Relaxed surfaces of Co2GeAs3 (P21)

Miller indices refer to the conventional cell with roughly a = 5.9 Å, b = 5.9 Å, c = 6.0 Å, beta = 118.0°. A slab's termination, or an adsorbate's site, needn't be the most stable one. Unless it was free, the lattice is the bulk crystal's, which may come from another functional.

A (100) slab (18 As, 12 Co and 6 Ge atoms), relaxed in r2SCAN:
36
Lattice="5.9587 0 0 0 6.0075 0 0 0 27.713" pbc="T T F"
As 5.123 1.273 7.024
Ge 3.879 4.258 7.296
Co 5.954 5.177 7.599
Co 3.035 2.121 7.709
As 2.17 0.003 7.8
As 0.81 3.001 7.795
As 5.146 5.985 9.555
As 3.779 2.914 9.7
Co 2.972 0.711 10.016
Co 5.939 3.789 10.072
Ge 0.846 1.615 10.434
As 2.141 4.618 10.492
Ge 3.809 1.543 12.146
As 5.143 4.543 12.13
Co 5.958 2.406 12.603
Co 2.952 5.367 12.576
As 0.773 0.226 13.018
As 2.175 3.187 13.038
As 3.752 0.106 14.695
As 5.154 3.153 14.676
Co 5.931 0.972 15.138
Co 2.979 3.933 15.11
As 2.164 1.796 15.583
Ge 0.83 4.796 15.567
As 5.12 1.721 17.221
Ge 3.825 4.725 17.279
Co 2.96 2.55 17.641
Co 5.952 5.629 17.697
As 0.8 3.426 18.013
As 2.167 0.355 18.158
As 5.15 0.329 19.913
As 3.79 3.339 19.918
Co 0.056 4.219 20.004
Co 2.975 1.163 20.114
Ge 0.9 2.082 20.417
As 2.144 5.067 20.689

A (001) slab (18 As, 12 Co and 6 Ge atoms, net moment 0.1 μB), relaxed in r2SCAN with the first 12 atoms held:
36
Lattice="5.9587 0 0 0 6.0083 0 0 0 27.7065" pbc="T T F"
As 2.185 2.151 12.114
Ge 0.841 5.163 12.121
Co 0.01 1.371 12.545
Co 2.99 4.307 12.578
Ge 3.821 0.515 13.002
As 5.164 3.527 13.009
As 0.784 0.586 14.633
As 2.166 3.585 14.641
Co 5.942 2.769 15.105
Co 2.963 5.748 15.121
As 3.764 1.923 15.593
As 5.146 4.932 15.585
As 2.219 5.478 6.95
Ge 0.968 2.484 7.237
Co 3.004 1.506 7.617
As 5.181 0.695 7.745
Ge 3.875 3.703 7.701
Co 0.146 4.624 7.657
As 2.159 0.743 9.548
As 0.794 3.783 9.643
Co 2.958 2.924 10.044
Co 5.939 5.977 10.008
As 5.126 2.093 10.478
As 3.771 5.091 10.464
As 2.17 4.989 17.241
Ge 0.855 2 17.265
Co 2.979 1.092 17.623
Co 0.018 4.181 17.609
As 5.15 0.346 18.077
Ge 3.832 3.345 18.098
As 2.154 0.304 19.846
As 0.77 3.313 19.834
Co 5.873 5.461 20.025
Co 2.994 2.453 20.056
As 5.08 1.587 20.579
As 3.775 4.567 20.595

A (101) slab (24 As, 16 Co and 8 Ge atoms, net moment 3.1 μB), relaxed in r2SCAN with the first 18 atoms held:
48
Lattice="5.9587 0 0 0 10.5012 0 0 0 25.7293" pbc="T T F"
As 5.164 0.384 11.401
Co 2.99 1.275 11.403
Ge 0.841 2.245 11.42
As 5.146 5.61 11.414
Co 2.963 6.549 11.405
As 0.784 7.525 11.39
Ge 3.821 3.006 12.85
Co 0.01 3.976 12.867
As 2.185 4.867 12.869
As 3.764 8.227 12.879
Co 5.942 9.204 12.864
As 2.166 10.143 12.855
As 5.146 0.359 14.334
Co 2.963 1.298 14.325
As 0.784 2.275 14.31
As 5.164 5.635 14.321
Co 2.99 6.526 14.323
Ge 0.841 7.496 14.34
As 2.191 4.988 6.944
Co 0.106 3.936 7.188
Ge 3.86 3.145 7.269
As 0.858 2.195 8.44
As 5.164 5.667 8.358
As 5.092 0.376 8.587
Co 2.971 6.375 8.585
Co 3.059 1.423 8.707
Ge 0.952 7.455 8.687
Ge 3.826 8.221 9.813
As 2.207 10.115 9.825
Co 0.02 9.216 9.925
Co 5.95 3.978 9.988
As 2.144 4.861 9.987
As 3.805 3.028 10.07
Ge 3.866 8.293 15.736
Co 0.02 9.264 15.744
Co 0.003 3.917 15.781
As 2.169 10.105 15.772
As 3.778 2.956 15.885
As 2.201 4.865 15.866
Ge 0.904 2.186 17.074
As 5.119 5.622 17.095
Co 3.063 6.621 17.075
Co 2.965 1.195 17.159
As 0.855 7.43 17.225
As 5.144 0.413 17.368
Co 0.031 9.128 18.487
As 3.808 8.223 18.563
As 2.175 10.112 18.671
